Relaxed structures from a DFT study of interstitial O near the interface of SiO2 on Si3N4

They can include metastable forms and reference structures, such as a clean host or a free molecule. Learned potentials proposed many of the starting structures, and made any amorphous part.

A periodic cell (H22N162O151Si194, charge -2), relaxed in HSE06:
529
Lattice="11.3 11.3 0 -11.3 11.3 0 0.0291 0.0511 25.4063" pbc="T T T"
O 6.323 10.146 0.128
O -5.003 10.157 0.127
Si -4.436 8.637 0.233
O -2.305 5.916 0.324
Si 6.869 8.623 0.261
Si -8.085 9.741 0.311
Si 3.219 9.727 0.316
O -0.813 10.601 0.328
O 10.498 10.58 0.329
N 1.822 6.501 0.366
N -0.582 7.875 0.394
O -2.278 17.195 0.356
N 1.804 17.781 0.354
N -0.575 19.163 0.438
Si -1.656 2.256 0.684
Si -1.665 13.546 0.706
O 5.004 5.924 0.802
N -7.11 8.381 0.807
N 4.208 8.379 0.835
O 4.991 17.23 0.772
O -0.21 2.953 0.945
N 1.674 9.272 0.869
O -0.221 14.254 0.943
N 1.678 20.576 0.881
Si 1.164 2.033 1.066
N -7.519 11.159 1.084
N 3.786 11.155 1.058
Si 1.148 13.327 1.073
Si -5.169 16.1 1.092
Si 6.123 16.105 1.058
N -2.996 3.104 1.254
Si -5.789 10.921 1.279
Si 5.511 10.926 1.255
N -3.001 14.393 1.286
Si 3.479 15.136 1.319
Si 3.471 3.857 1.366
Si -1.287 6.625 1.366
Si -1.28 17.906 1.416
N -5.033 12.348 1.619
N 6.271 12.36 1.565
O -8.734 13.846 1.674
O 2.561 13.846 1.658
N -6.212 14.827 1.736
N 5.092 14.824 1.697
N -4.684 7.971 1.807
N 6.64 7.968 1.848
N -2.034 12.175 1.843
N 9.268 12.18 1.811
N -0.088 5.513 1.921
Si -0.673 11.131 1.895
Si 10.627 11.138 1.887
Si 1.532 6.171 1.997
Si 7.775 12.907 2.042
N -0.081 16.799 1.994
Si 1.533 17.432 1.974
Si -3.523 12.901 2.081
N 0.69 0.885 2.208
N 0.675 12.189 2.219
N 2.721 16.261 2.337
N 2.705 4.981 2.372
N -4.187 5.29 2.392
Si -6.267 8.427 2.374
Si 5.055 8.446 2.409
N -4.167 16.58 2.419
Si 1.308 9.194 2.583
Si 1.313 20.5 2.582
Si -5.777 13.472 2.725
Si 5.519 13.462 2.688
Si -3.263 3.9 2.77
N -2.157 7.153 2.825
N -0.321 9.77 2.847
N -6.092 10.069 2.793
N 5.232 10.097 2.773
Si -3.251 15.193 2.801
Si -3.902 6.929 2.927
H -1.033 9.054 2.923
Si -7.535 11.045 2.883
Si 3.76 11.033 2.866
N -2.13 18.39 2.899
N -0.308 21.079 2.855
Si -3.89 18.214 2.965
H -1.018 20.363 2.962
N 1.452 7.55 3.106
N 1.482 18.846 3.078
Si -0.324 4.614 3.366
N 2.384 10.211 3.45
N -4.219 13.852 3.41
N 7.077 13.851 3.373
Si -0.299 15.888 3.441
N -8.898 10.193 3.505
H 3.612 18.197 3.453
H 3.461 7.302 3.648
N -6.988 12.592 3.638
N 4.315 12.584 3.591
N 0.884 3.438 3.722
N -1.803 3.849 3.677
N -6.902 7.486 3.676
N 4.434 7.559 3.743
N 0.896 14.701 3.725
N -1.789 15.121 3.718
Si 0.725 1.713 3.82
Si 2.368 4.303 3.907
Si 0.749 12.961 3.859
Si 2.39 15.519 3.852
H -1.547 1.914 4.135
H -1.548 13.123 4.109
N -0.82 1.275 4.421
N -0.2 5.938 4.517
Si -1.643 6.758 4.453
N -4.493 7.416 4.54
N -0.795 12.573 4.485
Si -1.619 17.978 4.534
N 6.859 7.331 4.579
N -0.108 17.263 4.627
N 2.448 16.957 4.724
Si 1.364 18.197 4.721
N 2.389 5.728 4.784
Si 1.218 6.916 4.817
N 1.998 12.403 4.91
N -9.323 12.457 4.891
N 3.416 3.573 5.045
N -2.885 5.619 4.988
N 3.414 14.79 5.002
Si -6.057 7.186 5.143
Si 1.99 10.63 5.127
Si -9.373 10.732 5.091
Si 3.555 13.113 5.104
Si -7.774 13.207 5.114
H 7.515 13.864 5.091
N -2.826 16.813 5.11
Si 5.273 7.256 5.209
H -3.889 13.76 5.195
H 5.814 10.934 5.331
Si -2.204 4.149 5.392
Si -2.239 15.278 5.444
N 0.374 10.414 5.693
Si 10.324 11.573 5.736
N 0.374 21.707 5.66
N -2.034 7.812 5.779
Si -0.943 11.589 5.818
Si -3.505 6.887 5.866
N 8.119 14.175 5.861
Si -3.483 18.102 5.93
N -1.986 19.021 5.856
Si 3.311 5.076 6.008
N 4.891 5.711 6.042
N -3.241 13.999 5.952
Si 3.335 16.257 5.95
N 4.9 16.928 6.004
N 3.14 10.031 6.106
N -8.218 10.146 6.245
N 9.013 10.592 6.224
N 1.873 18.985 6.204
N 1.272 7.669 6.265
N -2.357 10.708 6.274
H -0.367 16.188 6.325
H -0.501 5.225 6.436
H -5.744 10.66 6.43
N -6.237 8.252 6.538
N 5.359 8.297 6.592
Si 5.488 11.519 6.633
N 4.44 12.883 6.582
N -1.058 15.508 6.617
N -1.158 4.489 6.665
N -7.115 12.84 6.679
Si -7.937 8.519 6.787
Si -1.978 9.098 6.86
Si -1.918 20.333 6.895
Si -7.012 11.142 6.971
Si 3.999 9.171 7.192
N -0.562 0.852 7.275
N -4.274 6.552 7.349
N 2.364 5.312 7.446
Si 0.449 10.568 7.399
N -0.493 12.098 7.363
N 6.95 12.185 7.393
Si 7.546 13.827 7.406
N 2.294 16.456 7.357
Si 5.834 16.544 7.422
Si -5.485 16.592 7.446
N -4.192 17.793 7.442
Si 0.386 21.963 7.367
Si -3.84 13.789 7.538
N -5.236 14.85 7.649
Si 1.848 7.012 7.668
N -3.606 9.161 7.695
Si -3.316 10.892 7.731
Si 8.059 10.887 7.672
N 6.129 14.825 7.723
Si 1.851 18.078 7.73
Si -4.957 8.126 7.821
N 7.874 9.132 7.815
Si 6.502 8.12 7.916
N 5.061 10.434 7.887
N -4.511 12.168 7.913
N -0.47 20.592 7.947
N -0.597 9.289 7.977
N -9.674 11.555 8.149
Si 4.737 13.769 8.082
Si -6.633 13.873 8.079
N 0.591 3.212 8.205
Si -1.039 3.871 8.216
Si -0.999 15.036 8.222
N 3.269 7.89 8.274
N 1.704 11.46 8.263
N 0.636 14.405 8.302
N 3.178 18.988 8.318
Si 0.508 1.545 8.376
N -2.347 2.756 8.444
Si 0.56 12.739 8.481
N -2.37 14.003 8.484
Si 1.966 4.142 8.602
Si 2 15.34 8.612
N -7.092 10.854 8.697
N 4.906 5.561 8.848
N 4.937 16.848 8.829
N -8.052 14.41 8.86
N 3.338 14.4 8.859
N 0.615 18.25 8.938
N 0.667 6.988 9.031
N -2.46 11.159 9.196
N 8.77 11.29 9.161
Si -5.645 11.685 9.229
Si 0.081 8.563 9.349
Si 0.286 19.903 9.295
Si -6.978 7.014 9.419
Si 4.306 7.059 9.406
N -5.663 8.147 9.445
Si -8.71 10.999 9.427
Si 5.126 11.145 9.416
N 5.733 8.061 9.529
N -1.076 4.906 9.584
Si -1.935 12.757 9.578
N 4.914 12.818 9.563
Si 9.365 12.84 9.579
N -1.031 16.12 9.552
H -6.002 16.346 9.627
H 5.292 16.282 9.588
N -6.229 13.169 9.697
Si 2.305 10.932 9.754
N -0.245 1.318 9.945
H -1.947 16.311 9.93
N 1.716 20.862 9.866
N 1.404 9.533 9.961
N -0.286 12.565 10.003
O 3.804 10.49 10.081
N 1.742 16.118 10.142
H -1.897 4.813 10.161
N 1.686 4.79 10.187
Si 0.271 5.761 10.212
Si 0.278 17.02 10.175
N -4.861 10.66 10.31
N 6.406 10.569 10.368
Si 3.502 13.539 10.377
Si -7.76 13.621 10.391
Si 7.924 11.265 10.636
Si -3.273 11.179 10.682
N -8.912 12.314 10.665
Si -5.429 9.136 10.828
N 2.19 12.435 10.785
Si 5.951 9.014 10.934
N -0.373 19.974 10.882
N 3.83 6.501 11.012
N -0.599 8.578 10.95
N -2.91 12.881 10.979
N 8.381 12.961 10.972
N 3.889 17.785 11.016
H -2.472 18.322 11.022
H -2.617 6.805 11.247
Si 0.627 0.88 11.338
Si 2.918 5.027 11.33
Si 2.966 16.303 11.317
Si 0.527 12.213 11.44
Si 0.962 9.153 11.542
Si 1.183 20.52 11.455
N -7.639 14.782 11.703
N 3.72 14.751 11.661
N -0.106 17.538 11.813
Si -1.303 18.827 11.754
N -0.146 6.179 11.893
Si -1.416 7.39 11.856
O -4.249 8.747 11.919
N -6.821 9.153 11.909
O 7.164 8.693 11.986
N 4.594 9.014 12.05
N 8.673 10.812 12.169
Si -7.531 7.622 12.301
Si 3.724 7.581 12.347
N -10.373 10.69 12.252
N 0.824 10.663 12.31
N -2.623 10.778 12.253
N 1.977 8.008 12.426
N 2.049 19.314 12.391
Si -2.288 12.497 12.501
Si 9.049 12.5 12.458
N -0.539 1.605 12.575
N -0.596 12.932 12.643
O 2.265 16.705 12.747
O 2.26 5.424 12.785
Si 1.175 17.898 12.904
Si 1.139 6.582 12.96
Si -3.878 9.937 13.006
Si 7.479 9.953 13.001
N -5.235 11.052 13.046
O -5.698 16.016 12.964
O 5.597 16.017 12.954
N 6.089 11.028 13.073
Si -6.805 14.832 13.246
Si 4.519 14.802 13.232
Si -6.704 10.222 13.306
Si 4.636 10.161 13.344
N -1.673 19.426 13.32
N -1.721 8.093 13.391
H -1.146 8.912 13.544
O 3.243 10.992 13.487
O -8.058 11.09 13.513
O -5.958 13.518 13.599
O 5.39 13.512 13.603
H -1.061 20.196 13.566
O 8.023 12.94 13.671
O -3.322 12.966 13.684
N -6.661 7.037 13.756
N 4.594 6.976 13.827
Si -9.627 10.745 13.774
Si 1.666 10.713 13.783
Si -5.321 5.941 13.938
O -3.88 18.05 13.929
O -3.884 6.743 13.953
Si -4.841 12.443 13.962
Si 6.501 12.424 13.967
Si -5.32 17.238 13.955
Si 0.09 1.884 14.113
O 1.149 3.093 14.198
Si 0.088 13.188 14.159
O 1.125 14.416 14.235
O 0.85 18.162 14.487
Si -2.891 19.23 14.512
O 3.568 3.734 14.614
O 0.846 6.843 14.55
Si -2.931 7.937 14.571
O -10.384 11.878 14.602
O 0.967 11.901 14.598
O 3.569 15.003 14.587
N -3.756 9.445 14.66
O 1.421 9.426 14.708
N 7.618 9.457 14.657
O 1.454 20.725 14.657
N -6.471 9.535 14.896
N 4.878 9.516 14.945
O -1.066 2.145 15.193
Si -6.8 7.91 15.239
O -1.071 13.422 15.234
Si 4.507 7.896 15.284
O 6.155 16.44 15.349
Si 2.214 3.295 15.412
Si 2.226 14.589 15.422
O -5.091 16.432 15.357
Si 1.51 19.319 15.432
Si 1.505 8.016 15.473
O -4.947 11.832 15.478
O 6.403 11.826 15.489
Si -5.043 10.193 15.628
Si 6.318 10.182 15.636
O 3.028 18.943 15.82
O 3.028 7.68 15.877
O -2.253 7.784 16.029
O -2.191 19.034 15.957
O -8.905 13.183 16.248
O -5.7 7.387 16.341
O 2.404 13.181 16.264
O 5.616 7.371 16.375
O 1.502 4.371 16.452
O 1.542 15.673 16.474
Si -5.002 5.959 16.729
Si -4.969 17.251 16.737
Si -1.071 1.979 16.789
O -0.842 5.79 16.847
Si -1.059 13.269 16.829
O -0.802 17.077 16.84
O 0.792 8.219 16.902
O 0.808 19.536 16.865
O -5.166 9.962 17.242
O -2.552 12.839 17.191
O 8.742 12.84 17.169
Si -2.004 18.077 17.239
O 0.073 0.958 17.271
Si -2.04 6.783 17.273
O 6.204 9.959 17.256
O 0.084 12.242 17.295
Si 0.185 4.666 17.393
O -3.514 6.084 17.364
Si -9.621 12.194 17.369
Si 1.691 12.183 17.382
Si 0.217 15.959 17.407
O -3.477 17.387 17.361
O -0.736 3.359 17.52
O -9.345 10.57 17.478
O 1.961 10.56 17.49
O -0.7 14.65 17.545
O -5.829 16.414 17.776
O 5.442 16.418 17.768
Si 1.211 9.237 18.103
Si 1.209 20.542 18.085
O -6.615 14.081 18.399
O 4.69 14.076 18.398
Si -5.473 10.763 18.622
Si 5.853 10.76 18.623
Si -3.332 13.077 18.57
Si 7.974 13.085 18.557
O -4.024 14.539 18.618
O 7.277 14.548 18.6
O -1.662 7.491 18.695
O -0.212 9.681 18.746
O -4.47 11.991 18.72
O 6.836 12.004 18.735
O 2.273 12.845 18.743
O -9.041 12.859 18.73
O -1.638 18.803 18.657
O -0.211 20.987 18.731
O 4.393 11.446 18.763
O -6.926 11.453 18.774
Si -5.498 15.198 18.763
Si 5.8 15.201 18.751
O 0.578 5.083 18.888
O 0.591 16.392 18.902
Si -7.481 12.932 19.143
Si 3.836 12.921 19.145
O 2.099 8.394 19.193
O 2.086 19.69 19.181
Si -1.322 20.134 19.548
Si -1.327 8.835 19.561
O -2.252 12.788 19.723
O 9.056 12.79 19.712
O -2.74 9.579 19.779
O 8.562 9.562 19.785
O -5.265 9.834 19.937
O 6.042 9.831 19.942
O 3.84 6.556 20.212
O -5.555 15.912 20.202
O 5.742 15.919 20.189
O 3.826 17.859 20.206
Si 0.735 4.965 20.488
Si 2.509 7.464 20.476
Si 0.736 16.264 20.502
Si 2.496 18.768 20.474
O 1.841 3.808 20.714
O -7.393 13.398 20.685
O 3.917 13.393 20.687
O 1.838 15.103 20.722
O 1.313 6.433 20.907
Si -3.93 9.841 20.86
Si 7.373 9.831 20.869
O 1.309 17.734 20.922
Si 4.839 5.611 21.094
O -0.7 8.74 21.063
Si 4.83 16.912 21.081
O -0.692 20.036 21.053
Si 8.976 12.278 21.244
O -0.649 4.539 21.271
Si -2.324 12.281 21.255
O -0.65 15.839 21.283
Si 3.125 3.243 21.515
O -3.629 11.318 21.505
O 7.673 11.316 21.499
Si 3.127 14.534 21.515
O 10.241 11.347 21.606
O -1.048 11.358 21.602
O 2.88 8.445 21.716
O 2.864 19.755 21.714
O -2.326 2.395 22.029
O 3.986 4.54 21.964
O -5.526 6.545 21.969
O 5.79 6.536 21.985
O -4.037 8.707 22.005
O 7.266 8.703 22.022
O -2.334 13.698 22.039
O 3.986 15.837 21.956
Si -0.452 9.956 22.14
Si -0.464 21.244 22.144
O 1.128 10.251 22.359
O 1.113 21.554 22.367
Si -1.256 3.55 22.45
Si -1.26 14.849 22.461
O -8.645 13.77 22.823
O 2.654 13.764 22.825
Si -4.503 7.403 22.871
Si 6.805 7.398 22.896
O -0.006 2.703 22.993
Si -9.117 9.202 22.969
Si 2.193 9.192 22.968
O -0.012 13.989 22.991
O -3.228 6.477 23.248
O -3.215 17.777 23.28
O -1.171 9.484 23.496
O -1.171 20.754 23.503
Si 1.408 2.959 23.696
O -1.986 4.331 23.663
Si 1.401 14.248 23.694
O -1.98 15.627 23.682
O 1.445 15.928 23.749
O 1.459 4.634 23.762
O 1.273 8.135 23.782
O 1.273 19.447 23.801
O 3.685 6.546 24.022
O 3.666 17.856 24.002
O -8.087 9.832 24.06
O 3.225 9.806 24.061
Si -2.982 5.363 24.414
N -5.198 7.796 24.381
N 6.112 7.781 24.409
Si -2.971 16.658 24.443
Si 2.542 5.519 24.611
Si 2.535 16.813 24.585
H -1.726 1.824 24.716
H -1.753 13.113 24.739
O 1.496 1.893 24.908
O 1.485 13.191 24.912
O -4.394 4.768 24.988
O -4.38 16.063 25.022
Si -6.603 7.179 25.131
Si -1.343 9.283 25.087
Si -1.342 20.56 25.099
O 3.342 4.249 25.218
Si 4.703 7.172 25.161
O 3.346 15.543 25.176
O -2.866 8.897 25.33
Si 1.08 7.999 25.382
O 8.443 8.866 25.355
Si 1.078 19.296 25.396
